Relaxed structures from a DFT study of Ru on Si's site in SiC (P63mc)

They can include metastable forms and reference structures, such as a clean host or a free molecule. Learned potentials proposed many of the starting structures, and made any amorphous part.

A periodic cell (C48RuSi47, charge -4, atomic moments summing to 1.2 μB), relaxed in r2SCAN:
96
Lattice="0 0 10.0772 9.2335 5.3309 0 0 10.6619 0" pbc="T T T"
Si -0.001 0.028 0.032
Si 1.525 2.658 0.037
Si 4.619 2.673 0.011
Si 0.004 5.318 0.008
Si 3.085 5.329 0.011
Si 6.172 5.34 0.008
Si 1.534 7.996 0.009
Si 4.623 8.007 0.011
Si 7.718 7.982 0.029
Si 3.069 10.672 0.008
Si 6.153 10.657 0.01
Si 7.707 13.327 0.011
C 1.699 2.758 1.829
C 7.528 8.077 1.813
C 9.22 15.808 1.817
C 6.15 5.327 1.889
C 3.09 5.354 1.891
C 1.546 7.972 1.892
C 4.585 8.002 1.892
C 3.077 10.66 1.889
C 6.138 10.678 1.892
C 9.232 10.662 1.888
C 4.645 13.326 1.891
C 7.685 13.297 1.892
Si 3.06 1.792 2.51
Si 1.542 4.418 2.51
Si 4.609 4.438 2.505
Si 3.073 7.109 2.506
Si 6.163 7.12 2.504
Ru 9.228 7.107 2.526
Si 7.688 9.743 2.508
Si 1.511 9.781 2.508
Si 4.61 9.773 2.507
Si 6.155 12.433 2.506
Si 9.23 12.433 2.507
Si 7.709 15.104 2.505
C 3.081 1.778 4.413
C 1.541 4.444 4.413
C 4.614 4.441 4.407
C 3.076 7.11 4.409
C 6.151 7.108 4.41
C 1.534 9.767 4.41
C 4.61 9.775 4.41
C 7.686 9.771 4.41
C 6.157 12.437 4.409
C 9.231 12.432 4.41
C 7.693 15.1 4.41
C 0.005 1.778 4.631
Si 0.002 0.024 5.046
Si 1.52 2.654 5.047
Si 4.614 2.663 5.029
Si 3.074 5.328 5.029
Si 6.163 5.335 5.025
Si 1.536 7.999 5.026
Si 4.62 7.995 5.027
Si 7.718 7.984 5.043
Si 9.23 10.644 5.025
Si 3.063 10.668 5.025
Si 6.157 10.658 5.025
Si 7.695 13.331 5.028
C 3.08 5.337 6.918
C 6.151 5.329 6.917
C 1.538 7.986 6.917
C 4.608 7.999 6.92
C 7.671 8.009 6.948
C 0 10.635 6.95
C 3.075 10.66 6.918
C 6.146 10.666 6.916
C 9.23 10.66 6.918
C 4.623 13.327 6.919
C 7.693 13.319 6.921
C 1.567 2.681 6.951
Si 1.537 0.893 7.565
Si 0.003 3.548 7.564
Si 3.094 3.563 7.571
Si 6.16 3.556 7.559
Si 1.539 6.213 7.558
Si 4.62 6.221 7.56
Si 7.697 6.22 7.561
Si 0.002 8.872 7.568
Si 3.071 8.886 7.557
Si 6.146 8.892 7.567
Si 7.693 11.544 7.558
Si 4.612 11.553 7.558
C 0.007 3.566 9.44
C 3.108 3.57 9.437
C 7.691 6.217 9.432
C 0.007 8.867 9.434
C 6.143 8.899 9.432
C 1.553 11.551 9.441
C 1.547 6.216 9.451
C 4.627 6.23 9.453
C 3.075 8.889 9.45
C 7.697 11.546 9.45
C 4.618 11.559 9.451
C 6.171 14.22 9.453

A periodic cell (C48RuSi47, charge -3, atomic moments summing to 1.8 μB), relaxed in r2SCAN:
96
Lattice="0 0 10.0772 9.2335 5.3309 0 0 10.6619 0" pbc="T T T"
Si 1.546 2.669 0.015
Si 4.618 2.673 0.01
Si -0.001 5.317 0.009
Si 3.085 5.329 0.01
Si 6.166 5.337 0.009
Si 1.532 7.991 0.01
Si 4.613 8.005 0.011
Si 7.689 7.998 0.016
Si 3.065 10.668 0.01
Si 6.147 10.659 0.01
Si 7.7 13.32 0.011
Si 9.232 15.987 0.017
C 1.701 2.759 1.818
C 7.538 8.081 1.821
C 9.228 15.815 1.823
C 6.153 5.329 1.889
C 3.093 5.353 1.891
C 1.548 7.969 1.891
C 4.588 8.002 1.892
C 3.079 10.66 1.889
C 6.137 10.683 1.892
C 9.232 10.663 1.888
C 4.644 13.329 1.891
C 7.685 13.3 1.892
Ru 0.012 1.786 2.532
Si 3.067 1.788 2.507
Si 1.542 4.426 2.508
Si 4.616 4.442 2.506
Si 3.076 7.108 2.511
Si 6.165 7.12 2.506
Si 1.519 9.776 2.508
Si 4.61 9.775 2.508
Si 7.688 9.754 2.508
Si 6.155 12.436 2.511
Si 9.232 12.433 2.508
Si 7.71 15.106 2.507
C 3.083 1.781 4.412
C 1.545 4.444 4.412
C 4.62 4.444 4.41
C -0.001 7.102 4.411
C 3.078 7.11 4.411
C 6.151 7.113 4.411
C 1.535 9.768 4.412
C 4.612 9.775 4.411
C 7.688 9.772 4.412
C 6.158 12.438 4.411
C 7.697 15.098 4.412
C 9.23 7.105 4.624
Si 0 0.02 5.049
Si 1.521 2.654 5.045
Si 4.617 2.665 5.027
Si 0 5.316 5.026
Si 3.078 5.33 5.027
Si 6.169 5.338 5.026
Si 1.538 7.999 5.027
Si 4.619 7.996 5.028
Si 7.712 7.985 5.048
Si 3.066 10.668 5.026
Si 6.158 10.659 5.027
Si 7.696 13.329 5.029
C 0 5.327 6.92
C 3.083 5.335 6.918
C 6.156 5.331 6.92
C 1.538 7.987 6.918
C 4.608 8 6.92
C 3.075 10.663 6.92
C 6.147 10.666 6.918
C 4.624 13.329 6.918
C 7.693 13.318 6.92
C 1.561 2.678 6.95
C 7.671 8.009 6.952
C 0 10.635 6.953
Si 1.534 0.89 7.564
Si 0 3.547 7.563
Si 3.093 3.562 7.563
Si 1.541 6.213 7.557
Si 4.621 6.224 7.557
Si 7.699 6.221 7.563
Si 0.001 8.869 7.565
Si 3.07 8.886 7.557
Si 6.143 8.892 7.564
Si 7.692 11.543 7.556
Si 4.613 11.555 7.557
Si 6.162 14.217 7.557
C 0.001 3.556 9.446
C 3.106 3.57 9.432
C 7.693 6.218 9.445
C 0 8.855 9.435
C 3.069 8.887 9.45
C 6.13 8.9 9.434
C 1.541 11.55 9.447
C 7.692 11.541 9.45
C 1.543 6.211 9.451
C 4.623 6.228 9.451
C 4.612 11.558 9.451
C 6.166 14.217 9.451

A periodic cell (C48RuSi47, charge -1, atomic moments summing to 0.6 μB), relaxed in r2SCAN:
96
Lattice="0 0 10.0772 9.2335 5.3309 0 0 10.6619 0" pbc="T T T"
Si 1.537 2.664 0.006
Si 4.619 2.669 0.003
Si -0.001 5.321 0.003
Si 3.082 5.331 0.003
Si 6.159 5.332 0
Si 3.069 10.666 0.003
C 7.576 8.037 1.82
C 9.209 15.87 1.819
C 1.63 2.718 1.871
C 3.087 5.343 1.887
C 6.149 5.327 1.889
C 1.537 7.976 1.883
C 4.591 8.005 1.883
C 3.069 10.665 1.891
C 6.137 10.671 1.883
C 9.232 10.652 1.891
C 4.632 13.328 1.887
C 7.689 13.301 1.884
Si 3.09 1.785 2.53
Si 1.552 4.448 2.53
Si 4.613 4.44 2.517
Si 3.074 7.109 2.514
Si 6.128 7.109 2.508
Ru 9.212 7.095 2.532
Si 1.532 9.755 2.513
Si 4.605 9.774 2.514
Si 7.676 9.776 2.513
Si 6.154 12.434 2.514
Si 9.228 12.428 2.515
Si 7.682 15.08 2.508
C 3.086 1.781 4.423
C 1.547 4.447 4.423
C 4.618 4.443 4.413
C 0.003 7.105 4.411
C 3.082 7.11 4.409
C 6.16 7.111 4.409
C 1.539 9.772 4.41
C 4.616 9.778 4.41
C 7.693 9.774 4.41
C 6.16 12.442 4.409
C 7.699 15.106 4.409
C 0.028 1.794 4.59
Si 0.003 5.326 5.036
Si 3.082 5.334 5.038
Si 6.162 5.334 5.03
Si 1.543 7.996 5.03
Si 4.622 7.999 5.03
Si 3.076 10.666 5.036
Si 6.158 10.665 5.03
Si 4.622 13.329 5.038
Si 7.699 13.329 5.03
Si 0.01 0.01 5.053
Si 1.551 2.672 5.073
Si 7.708 8 5.053
C 4.625 2.67 6.926
C 0.002 5.33 6.924
C 3.086 5.335 6.926
C 6.156 5.331 6.918
C 1.544 7.991 6.918
C 4.615 7.999 6.918
C 7.683 8.006 6.945
C 0.003 10.647 6.945
C 3.079 10.663 6.924
C 6.154 10.668 6.918
C 7.696 13.324 6.918
C 1.563 2.679 6.961
Si 1.542 0.892 7.563
Si 0.005 3.554 7.563
Si 3.093 3.562 7.57
Si 1.543 6.216 7.556
Si 4.622 6.225 7.556
Si 7.694 6.219 7.553
Si 0.005 8.872 7.554
Si 3.077 8.886 7.554
Si 6.147 8.895 7.555
Si 7.696 11.548 7.555
Si 4.617 11.554 7.556
Si 6.164 14.217 7.556
C 7.687 6.215 9.436
C 0.002 8.863 9.431
C 3.071 8.887 9.45
C 6.138 8.897 9.432
C 7.694 11.543 9.45
C 3.093 3.562 9.453
C 1.541 6.212 9.451
C 4.62 6.224 9.451
C 9.231 8.884 9.452
C 1.537 11.548 9.452
C 4.612 11.555 9.451
C 6.162 14.216 9.451
Si 9.222 5.323 10.06
Si 1.534 7.99 10.072
Si 4.613 8.003 10.074
Si 7.682 7.99 10.06
Si 6.148 10.661 10.073
Si 7.699 13.321 10.074

A periodic cell (C48RuSi47, charge +1, atomic moments summing to 0.9 μB), relaxed in r2SCAN:
96
Lattice="0 0 10.0772 9.2335 5.3309 0 0 10.6619 0" pbc="T T T"
C 1.597 2.703 1.837
C 4.621 2.672 1.88
C 0.007 5.334 1.887
C 3.087 5.332 1.881
C 6.156 5.33 1.885
C 1.55 7.981 1.882
C 4.61 8.005 1.882
C 7.626 8.06 1.861
C 0.019 10.57 1.866
C 3.085 10.666 1.885
C 6.147 10.679 1.881
C 7.699 13.315 1.883
Si 4.615 4.442 2.519
Si 1.549 4.475 2.531
Si 0.006 7.109 2.52
Si 3.086 7.105 2.52
Si 6.123 7.097 2.52
Ru 9.226 7.103 2.506
Si 1.583 9.74 2.531
Si 4.622 9.777 2.519
Si 7.686 9.827 2.532
Si 3.109 12.431 2.529
Si 6.156 12.445 2.52
Si 7.668 15.08 2.522
C 3.082 1.779 4.413
C 1.543 4.443 4.415
C 4.618 4.442 4.411
C 0.004 7.105 4.412
C 3.079 7.108 4.41
C 6.145 7.107 4.408
C 1.543 9.77 4.418
C 4.617 9.776 4.411
C 7.694 9.776 4.419
C 6.158 12.439 4.41
C 7.69 15.095 4.409
C 9.229 7.104 4.493
Si 1.563 2.677 5.049
Si 0.003 5.333 5.044
Si 3.084 5.335 5.038
Si 6.154 5.329 5.039
Si 1.542 7.99 5.041
Si 4.611 8.002 5.038
Si 3.083 10.663 5.043
Si 6.152 10.666 5.04
Si 4.625 13.329 5.038
Si 7.698 13.319 5.038
Si 7.659 8.006 5.052
Si 9.227 15.954 5.053
C 1.547 2.67 6.932
C 0.004 5.332 6.926
C 3.084 5.335 6.921
C 6.157 5.331 6.922
C 1.544 7.994 6.925
C 4.617 7.999 6.923
C 7.693 7.999 6.932
C 0.002 10.659 6.932
C 3.082 10.664 6.925
C 6.157 10.666 6.925
C 4.625 13.33 6.921
C 7.699 13.325 6.924
Si 0.003 3.558 7.549
Si 3.092 3.561 7.547
Si 7.692 6.218 7.549
Si 1.546 11.55 7.549
Si 1.546 6.218 7.555
Si 4.621 6.223 7.554
Si 0.005 8.876 7.552
Si 3.08 8.887 7.555
Si 6.149 8.893 7.551
Si 7.699 11.55 7.556
Si 4.62 11.555 7.554
Si 6.163 14.216 7.554
C 0 3.557 9.444
C 3.094 3.563 9.438
C 1.544 6.217 9.449
C 4.622 6.224 9.449
C 7.696 6.219 9.446
C 0.005 8.875 9.448
C 3.079 8.889 9.45
C 6.149 8.895 9.447
C 1.542 11.548 9.444
C 4.618 11.555 9.448
C 6.163 14.218 9.449
C 7.7 11.549 9.45
Si 1.551 2.672 10.02
Si 7.687 8 10.033
Si 0 10.655 10.035
Si 0.004 5.335 10.073
Si 3.084 5.335 10.069
Si 6.154 5.33 10.071
Si 1.547 7.992 10.071
Si 4.614 7.998 10.07
Si 3.083 10.663 10.071
Si 6.156 10.671 10.071
Si 4.623 13.33 10.068
Si 7.695 13.323 10.071

A periodic cell (C92RuSi91, charge -2, atomic moments summing to 1.2 μB), relaxed in r2SCAN:
184
Lattice="1.5389 7.9964 10.0772 10.7724 7.9964 0 -9.2335 10.6619 0" pbc="T T T"
Si -0.003 0.004 0
Si -1.543 2.656 0.01
Si 1.536 2.658 0.017
Si -3.083 5.324 -0.001
Si -0.001 5.315 0.008
Si 3.08 5.326 0.001
Si 6.156 5.332 0.006
Si -4.62 7.999 0.004
Si -1.541 7.99 0.006
Si 1.538 7.99 0.006
Si 4.618 7.998 0.004
Si 7.697 7.997 0.006
Si -6.163 10.668 0.007
Si -3.081 10.663 0.005
Si -0.002 10.659 0.003
Si 3.074 10.663 0.004
Si 6.154 10.664 0.004
Si -4.621 13.332 0.008
Si -1.539 13.328 0.004
Si 1.542 13.329 0.002
Si 4.618 13.326 0.005
Si 0.004 15.992 0.003
Si 3.074 15.997 0.004
C 1.691 2.727 1.841
C 9.082 10.719 1.833
C 1.534 18.535 1.824
C -0.001 5.321 1.896
C 3.095 5.349 1.889
C -4.62 8 1.892
C -1.541 7.993 1.893
C 1.535 7.993 1.893
C 4.615 8 1.892
C 7.685 7.995 1.89
C -6.15 10.662 1.891
C -3.077 10.656 1.893
C -0.004 10.656 1.892
C 3.064 10.659 1.892
C 6.12 10.659 1.89
C -4.583 13.323 1.894
C -1.531 13.319 1.893
C 1.54 13.323 1.891
C 4.617 13.323 1.892
C 7.677 13.344 1.886
C -3.075 15.991 1.893
C -0.007 15.975 1.891
C 3.086 15.977 1.891
Si -1.563 4.434 2.518
Si 1.563 4.432 2.519
Si -3.085 7.109 2.522
Si -0.002 7.093 2.524
Si 3.082 7.11 2.521
Si 6.159 7.108 2.519
Si -4.624 9.777 2.521
Si -1.542 9.769 2.523
Si 1.533 9.77 2.523
Si 4.605 9.775 2.52
Si 7.687 9.778 2.522
Ru 10.766 9.782 2.515
Si -6.147 12.447 2.525
Si -3.066 12.437 2.522
Si 0.003 12.436 2.519
Si 3.076 12.437 2.519
Si 6.153 12.43 2.519
Si -4.611 15.097 2.52
Si -1.536 15.098 2.519
Si 1.539 15.105 2.518
Si 4.616 15.099 2.52
Si 0.004 17.775 2.515
Si 3.07 17.773 2.514
C 1.545 4.438 4.419
C -0.002 7.101 4.418
C 3.08 7.107 4.417
C -4.622 9.773 4.417
C -1.542 9.769 4.417
C 1.535 9.77 4.417
C 4.612 9.772 4.416
C 7.687 9.773 4.42
C -6.147 12.439 4.423
C -3.073 12.435 4.418
C 0.002 12.437 4.414
C 3.077 12.438 4.414
C 6.154 12.436 4.415
C 9.227 12.434 4.417
C -4.613 15.102 4.417
C -1.538 15.102 4.415
C 1.538 15.103 4.415
C 4.615 15.102 4.416
C 7.689 15.103 4.417
C -3.074 17.769 4.416
C 0.001 17.768 4.415
C 3.074 17.768 4.414
C 1.54 20.44 4.603
Si -0.001 5.314 5.036
Si -1.541 7.99 5.04
Si 1.538 7.99 5.04
Si 4.621 7.994 5.039
Si -3.083 10.659 5.039
Si -0.003 10.66 5.041
Si 3.076 10.661 5.041
Si 6.159 10.658 5.041
Si -4.618 13.324 5.041
Si -1.538 13.327 5.039
Si 1.539 13.329 5.039
Si 4.617 13.327 5.039
Si 7.695 13.321 5.04
Si -6.155 15.987 5.038
Si -3.076 15.993 5.039
Si 0.001 15.999 5.038
Si 3.074 15.999 5.038
Si 6.152 15.994 5.041
Si -1.53 18.663 5.039
Si 4.605 18.663 5.038
Si 9.243 10.647 5.054
Si 1.538 18.678 5.052
Si 3.069 21.311 5.055
C 1.537 7.991 6.926
C -3.083 10.659 6.924
C -0.004 10.66 6.925
C 3.076 10.662 6.925
C 6.153 10.662 6.93
C -4.611 13.329 6.933
C -1.538 13.33 6.924
C 1.538 13.326 6.926
C 4.614 13.331 6.925
C 7.69 13.327 6.932
C 10.769 13.32 6.925
C -6.148 15.992 6.926
C -3.074 15.994 6.93
C 0 15.99 6.932
C 3.076 15.99 6.932
C 6.151 15.994 6.93
C 9.228 15.987 6.925
C -4.614 18.658 6.926
C -1.537 18.659 6.933
C 4.614 18.659 6.931
C 1.539 18.641 6.955
C -0.017 21.332 6.957
C 3.097 21.333 6.958
Si -0.005 8.88 7.559
Si 3.079 8.883 7.561
Si 1.536 11.548 7.565
Si -1.547 11.553 7.555
Si 4.619 11.553 7.559
Si 7.69 11.551 7.574
Si -3.077 14.217 7.562
Si 0 14.214 7.562
Si 3.075 14.214 7.563
Si 6.154 14.216 7.562
Si 9.234 14.21 7.561
Si -7.695 16.869 7.555
Si -4.615 16.883 7.562
Si -1.536 16.884 7.563
Si 1.538 16.878 7.572
Si 4.612 16.884 7.561
Si 7.692 16.881 7.56
Si -3.077 19.548 7.562
Si 0.003 19.549 7.565
Si 3.073 19.549 7.564
Si 6.152 19.548 7.56
Si 1.539 22.205 7.565
Si 4.622 22.214 7.573
C 3.082 8.882 9.442
C 1.535 11.548 9.448
C -1.554 11.556 9.43
C 4.624 11.557 9.435
C 10.762 16.876 9.44
C 3.078 24.863 9.432
C -3.08 14.22 9.455
C -0.002 14.211 9.458
C 3.076 14.212 9.459
C 6.157 14.22 9.455
C 9.234 14.213 9.456
C -4.617 16.884 9.456
C -1.539 16.881 9.459
C 1.537 16.873 9.466
C 4.614 16.881 9.457
C 7.693 16.883 9.454
C -3.079 19.549 9.457
C -0.002 19.545 9.463
C 3.076 19.546 9.461
C 6.15 19.547 9.453
C -1.542 22.216 9.465
C 1.539 22.209 9.46
C 4.625 22.214 9.464

A periodic cell (C92RuSi91), relaxed in r2SCAN:
184
Lattice="1.5389 7.9964 10.0772 10.7724 7.9964 0 -9.2335 10.6619 0" pbc="T T T"
Si -3.082 5.334 -0.001
Si -0.001 5.329 0.003
Si 3.081 5.333 -0.001
Si 6.156 5.332 0.003
Si -4.618 7.997 0.002
Si -1.541 7.995 0.004
Si 1.538 7.994 0.004
Si 4.617 7.998 0.001
Si 7.694 7.996 0.001
Si -6.157 10.662 0.003
Si -3.079 10.661 0.003
Si -0.002 10.659 0.003
Si 3.075 10.661 0.002
Si -4.614 13.328 0.002
Si -1.54 13.325 0.003
Si 1.539 13.325 0.002
Si 4.617 13.326 0.002
Si -0.002 15.988 0
Si 3.079 15.989 0.001
C 1.623 2.714 1.854
C 0 5.334 1.892
C 3.09 5.345 1.888
C -4.62 7.998 1.89
C -1.541 7.997 1.892
C 1.539 7.997 1.891
C 4.617 8.001 1.89
C 7.691 7.994 1.89
C -6.155 10.66 1.892
C -3.079 10.659 1.892
C -0.002 10.66 1.891
C 3.072 10.661 1.89
C 6.138 10.665 1.888
C 9.148 10.712 1.851
C -4.599 13.328 1.891
C -1.536 13.322 1.891
C 1.54 13.323 1.89
C 4.617 13.323 1.889
C 7.683 13.341 1.888
C -3.076 15.993 1.89
C -0.007 15.975 1.888
C 3.083 15.976 1.889
C 1.537 18.559 1.854
Si -1.551 4.465 2.524
Si 1.55 4.466 2.525
Si -3.083 7.114 2.522
Si -0.001 7.111 2.521
Si 3.082 7.115 2.521
Si 6.153 7.107 2.521
Si -4.617 9.772 2.521
Si -1.541 9.773 2.521
Si 1.536 9.773 2.521
Si 4.608 9.775 2.521
Si 7.669 9.77 2.524
Ru 10.77 9.773 2.519
Si -6.13 12.436 2.527
Si -3.07 12.435 2.522
Si 0.001 12.436 2.521
Si 3.077 12.437 2.52
Si 6.153 12.439 2.521
Si -4.612 15.105 2.522
Si -1.543 15.096 2.522
Si 1.538 15.098 2.522
Si 4.62 15.097 2.521
Si -0.016 17.747 2.526
Si 3.09 17.748 2.527
C 1.542 4.445 4.417
C -0.002 7.107 4.415
C 3.078 7.109 4.415
C -4.619 9.773 4.415
C -1.541 9.773 4.415
C 1.537 9.773 4.415
C 4.614 9.774 4.415
C 7.691 9.773 4.416
C -6.153 12.439 4.419
C -3.077 12.437 4.416
C 0 12.438 4.415
C 3.077 12.438 4.415
C 6.154 12.438 4.416
C 9.228 12.441 4.416
C -4.616 15.104 4.415
C -1.541 15.102 4.415
C 1.538 15.102 4.416
C 4.616 15.103 4.415
C 7.692 15.105 4.416
C -3.079 17.77 4.415
C -0.002 17.765 4.419
C 3.077 17.765 4.419
C 1.538 20.434 4.533
Si -0.002 5.329 5.039
Si -1.541 7.996 5.038
Si 1.538 7.996 5.037
Si 4.617 7.997 5.039
Si -3.08 10.66 5.038
Si -0.002 10.661 5.038
Si 3.076 10.662 5.038
Si 6.154 10.661 5.039
Si -4.615 13.327 5.041
Si -1.539 13.327 5.038
Si 1.538 13.326 5.039
Si 4.615 13.327 5.038
Si 7.691 13.329 5.041
Si -6.153 15.993 5.039
Si -3.078 15.993 5.04
Si -0.001 15.989 5.042
Si 3.077 15.989 5.042
Si 6.153 15.993 5.04
Si -1.54 18.658 5.041
Si 4.614 18.657 5.042
Si 9.222 10.666 5.056
Si 1.537 18.646 5.058
Si 3.087 21.329 5.056
C 1.538 7.994 6.926
C -3.081 10.66 6.925
C -0.003 10.662 6.926
C 3.078 10.662 6.926
C 6.156 10.661 6.926
C -4.615 13.327 6.929
C -1.54 13.329 6.926
C 1.538 13.327 6.927
C 4.617 13.329 6.926
C 7.693 13.328 6.93
C 10.77 13.325 6.925
C -6.153 15.992 6.926
C -3.078 15.993 6.929
C -0.001 15.99 6.931
C 3.077 15.99 6.931
C 6.154 15.994 6.928
C 9.232 15.992 6.926
C 1.537 18.648 6.946
C -4.616 18.658 6.926
C -1.54 18.658 6.93
C 4.615 18.657 6.929
C -0.009 21.327 6.945
C 3.085 21.327 6.945
Si -0.003 8.883 7.554
Si 3.079 8.883 7.554
Si -1.545 11.552 7.551
Si 1.538 11.552 7.554
Si 4.62 11.552 7.551
Si 7.69 11.553 7.567
Si -3.078 14.216 7.559
Si -0.001 14.214 7.56
Si 3.078 14.214 7.56
Si 6.155 14.217 7.559
Si 9.233 14.215 7.559
Si -7.695 16.875 7.551
Si -4.617 16.883 7.559
Si -1.539 16.88 7.56
Si 1.538 16.875 7.568
Si 4.615 16.881 7.56
Si 7.694 16.881 7.558
Si -3.079 19.547 7.56
Si -0.002 19.545 7.564
Si 3.077 19.545 7.563
Si 6.154 19.546 7.559
Si 1.538 22.211 7.562
Si 4.621 22.213 7.566
C 3.078 8.884 9.448
C -1.552 11.557 9.44
C 1.538 11.552 9.448
C 4.628 11.556 9.441
C 10.77 16.88 9.447
C 3.078 24.863 9.441
C -3.08 14.217 9.453
C -0.001 14.214 9.455
C 3.078 14.214 9.455
C 6.157 14.218 9.453
C 9.234 14.216 9.454
C -4.618 16.882 9.454
C -1.54 16.88 9.455
C 1.538 16.876 9.46
C 4.615 16.88 9.455
C 7.694 16.882 9.453
C -3.079 19.547 9.455
C -0.002 19.545 9.458
C 3.076 19.544 9.457
C 6.152 19.546 9.453
C -1.539 22.214 9.459
C 1.538 22.209 9.456
C 4.619 22.21 9.457
Si 1.538 7.984 10.053
Si -0.011 10.667 10.052
Si 3.087 10.667 10.052
Si 7.689 18.659 10.076

A periodic cell (C92RuSi91, charge +2, atomic moments summing to 1.6 μB), relaxed in r2SCAN:
184
Lattice="1.5389 7.9964 10.0772 10.7724 7.9964 0 -9.2335 10.6619 0" pbc="T T T"
Si 6.15 5.331 -0.001
Si -4.613 7.997 -0.001
C 1.592 2.697 1.866
C 0 5.337 1.887
C 3.082 5.335 1.885
C -4.614 7.996 1.888
C -1.539 8 1.887
C 1.536 8 1.886
C 4.613 7.995 1.887
C 7.686 7.992 1.886
C -6.152 10.658 1.888
C -3.077 10.662 1.886
C 0 10.664 1.883
C 3.078 10.665 1.884
C 6.149 10.665 1.884
C 9.178 10.692 1.862
C -4.612 13.329 1.885
C -1.54 13.328 1.884
C 1.539 13.328 1.884
C 4.617 13.329 1.885
C 7.689 13.33 1.885
C -3.082 15.99 1.888
C -0.003 15.984 1.883
C 3.078 15.986 1.883
C 1.535 18.595 1.865
Si -1.544 4.495 2.536
Si 1.543 4.496 2.537
Si -3.075 7.117 2.524
Si -0.001 7.125 2.521
Si 3.072 7.12 2.522
Si 6.14 7.1 2.522
Si -4.601 9.767 2.524
Si -1.535 9.777 2.518
Si 1.538 9.778 2.515
Si 4.603 9.771 2.52
Si 7.645 9.75 2.535
Ru 10.771 9.774 2.51
Si -6.106 12.415 2.538
Si -3.068 12.434 2.523
Si 0.001 12.438 2.516
Si 3.077 12.44 2.515
Si 6.15 12.442 2.521
Si -4.615 15.104 2.525
Si -1.549 15.097 2.522
Si 1.538 15.097 2.52
Si 4.626 15.099 2.522
Si -0.046 17.737 2.535
Si 3.119 17.738 2.536
C 1.541 4.449 4.418
C -0.003 7.109 4.414
C 3.079 7.111 4.414
C -4.618 9.774 4.416
C -1.542 9.773 4.412
C 1.536 9.774 4.41
C 4.614 9.774 4.412
C 7.688 9.771 4.416
C -6.149 12.438 4.418
C -3.076 12.438 4.414
C 0 12.438 4.409
C 3.076 12.439 4.409
C 6.153 12.44 4.413
C 9.23 12.445 4.418
C -4.615 15.105 4.416
C -1.54 15.102 4.413
C 1.538 15.102 4.41
C 4.616 15.103 4.414
C 7.691 15.107 4.415
C -3.078 17.769 4.415
C -0.005 17.763 4.416
C 3.08 17.764 4.417
C 1.539 20.435 4.46
Si -0.001 5.343 5.048
Si -1.543 8 5.037
Si 1.538 8 5.032
Si 4.617 7.999 5.038
Si -3.076 10.662 5.038
Si -0.003 10.662 5.029
Si 3.073 10.664 5.029
Si 6.14 10.669 5.041
Si -4.601 13.333 5.045
Si -1.536 13.324 5.037
Si 1.537 13.323 5.034
Si 4.61 13.327 5.038
Si 7.68 13.338 5.044
Si -6.143 16.004 5.043
Si -3.074 15.993 5.043
Si -0.002 15.975 5.044
Si 3.077 15.976 5.044
Si 6.152 15.993 5.042
Si 9.186 10.688 5.058
Si 1.538 18.603 5.058
Si -1.548 18.653 5.051
Si 4.624 18.653 5.052
Si 3.125 21.35 5.058
C 1.538 7.996 6.923
C -3.08 10.662 6.927
C -0.002 10.66 6.921
C 3.076 10.661 6.921
C 6.153 10.663 6.926
C -4.613 13.328 6.928
C -1.539 13.328 6.926
C 1.537 13.325 6.923
C 4.614 13.329 6.926
C 7.691 13.331 6.928
C 10.771 13.329 6.929
C -6.152 15.995 6.928
C -3.076 15.994 6.928
C -0.002 15.989 6.927
C 3.077 15.99 6.927
C 6.153 15.994 6.928
C 9.23 15.993 6.925
C -4.617 18.66 6.925
C -1.54 18.659 6.929
C 1.538 18.659 6.928
C 4.617 18.658 6.929
C -0.001 21.324 6.929
C 3.078 21.325 6.928
Si -0.005 8.883 7.539
Si 3.079 8.884 7.54
Si -1.541 11.551 7.544
Si 1.537 11.552 7.539
Si 4.613 11.554 7.545
Si -7.693 16.881 7.547
Si 7.684 11.558 7.56
Si -3.074 14.219 7.559
Si 0 14.212 7.557
Si 3.073 14.213 7.557
Si 6.151 14.219 7.559
Si 9.229 14.218 7.558
Si -4.611 16.884 7.558
Si -1.538 16.88 7.561
Si 1.538 16.869 7.561
Si 4.614 16.88 7.56
Si 7.691 16.882 7.555
Si -3.079 19.547 7.557
Si -0.005 19.544 7.561
Si 3.082 19.544 7.561
Si 6.156 19.548 7.558
Si 1.539 22.216 7.56
Si 4.628 22.217 7.56
C 3.079 8.882 9.445
C -1.547 11.554 9.448
C 1.537 11.553 9.444
C 4.621 11.554 9.449
C 10.766 16.878 9.444
C -0.001 19.548 9.45
C 3.078 19.55 9.449
C 1.538 22.213 9.449
C 3.077 24.869 9.449
C -3.076 14.218 9.453
C -0.001 14.216 9.453
C 3.075 14.216 9.453
C 6.152 14.217 9.453
C 9.229 14.215 9.453
C -4.615 16.882 9.453
C -1.538 16.882 9.453
C 1.538 16.883 9.451
C 4.615 16.882 9.451
C 7.692 16.881 9.452
C -3.079 19.547 9.452
C 6.156 19.548 9.45
C -1.541 22.213 9.452
C 4.619 22.212 9.451
Si 1.536 7.991 10.015
Si -0.006 10.663 10.013
Si 3.08 10.663 10.014
Si -1.54 13.333 10.071
Si 1.537 13.336 10.068
Si 4.615 13.335 10.071
Si 0 15.995 10.075
Si 3.077 15.996 10.074
Si 6.151 15.994 10.075
Si 9.222 15.987 10.068
Si -4.609 18.654 10.07
Si -1.537 18.657 10.075
Si 1.54 18.66 10.074
Si 4.616 18.659 10.073
Si 7.687 18.656 10.07
Si -3.074 21.321 10.072
Si -0.001 21.324 10.074
Si 3.078 21.325 10.074
Si 6.159 21.323 10.074
Si 1.531 23.986 10.07
Si 4.622 23.986 10.07
